Relaxed point defects in Ta3Al2N (P4132)

Each is one defect in a periodic cell, named by the atoms that it adds and removes. Nearby atoms may have rearranged, and its site needn't be the most stable one. Unless it was free, the lattice is the bulk crystal's, which may come from another functional.

One interstitial S atom (Al32N16STa48), relaxed in r2SCAN with the lattice free:
97
Lattice="7.0207 7.0333 7.0501 -7.0255 7.0506 -7.0625 -7.0315 7.0382 7.056" pbc="T T T"
Al -6.532 7.543 -6.545
Al -5.754 5.78 -4.794
Ta -6.143 8.462 -3.865
Al -3.998 6.515 -3.037
Ta -4.853 10.892 -3.018
Al -2.255 4.778 -2.242
N -7.665 11.54 -1.706
Ta -7.377 9.514 -1.464
Al -4.736 8.228 -1.288
Ta -2.078 7.377 -0.857
S -5.379 10.712 -0.866
Al -2.998 3.023 -0.479
Al -2.963 10.042 -0.473
Ta -4.385 5.594 -0.299
Ta -11.363 12.617 -0.342
Ta -4.33 12.729 -0.262
Ta -0.871 4.96 0.32
Ta -7.904 12.049 0.335
Ta -0.922 11.983 0.304
Al -6.507 7.545 0.54
Al 0.509 7.545 0.51
Al -6.501 14.533 0.481
N -2.636 6.152 0.884
N -9.607 13.188 0.883
N -2.636 13.233 0.919
Al -1.241 2.286 1.287
Al -8.286 9.32 1.277
Al -1.228 9.307 1.272
Ta -5.601 10.198 1.288
Ta -10.853 14.893 1.436
Ta -3.811 7.903 1.484
Ta -3.828 14.999 1.455
Ta -3.175 4.398 2.108
Ta -3.163 11.44 2.123
Ta -10.238 11.462 2.104
Al -5.761 5.77 2.281
Al 1.247 5.798 2.256
Al -5.783 12.805 2.265
Ta -1.421 6.749 2.603
Ta -1.427 13.756 2.631
Ta -8.447 13.76 2.676
N -4.308 9.61 2.795
Al -0.488 11.07 3.034
Al -0.485 4.043 3.086
Al -7.546 11.068 3.075
Ta 0.876 8.537 3.178
Ta -6.146 15.528 3.215
Ta -6.159 8.405 3.31
Ta -9.62 16.147 3.812
Ta -2.673 16.115 3.842
Ta -2.569 9.135 3.874
Al -4.027 6.559 4.041
Al 3 6.553 4.041
Al -4.031 13.562 4.038
N -0.879 7.925 4.415
Ta -4.973 10.889 4.417
Ta 2.085 10.873 4.411
N -0.918 14.896 4.376
N -7.903 14.956 4.433
Ta -4.961 17.904 4.424
Al -2.379 4.803 4.76
Al -2.246 11.822 4.799
Ta 0.284 6.27 4.965
Ta -6.715 13.206 4.992
Ta 0.347 13.219 4.991
Ta -7.353 9.675 5.639
Ta -0.271 9.653 5.636
Ta -7.341 16.723 5.61
Al -4.772 8.292 5.836
Al 2.27 8.312 5.806
Al -4.786 15.32 5.789
Ta -2.09 7.411 6.211
Ta 4.969 7.372 6.193
N -6.141 11.431 6.186
N 0.887 11.438 6.166
Ta -2.106 14.363 6.186
N -6.153 18.495 6.193
Al -2.993 10.054 6.547
Al -3.05 17.054 6.565
Ta -4.385 12.64 6.74
Ta -0.856 12.006 7.379
Ta 1.455 10.244 7.947
N -2.632 13.211 7.939
Ta -5.581 17.288 7.929
Ta -5.592 10.257 7.956
Al -1.212 9.283 8.316
Ta -3.82 14.984 8.495
Ta -3.106 11.437 9.059
N -4.305 9.583 9.574
N 2.625 9.688 9.713
Ta -1.447 13.755 9.716
N -4.382 16.726 9.703
Al -0.493 11.045 10.087
Ta -2.647 16.153 10.919
N -0.906 14.945 11.495
Al -2.264 11.804 11.831
Ta 0.303 13.173 12.046
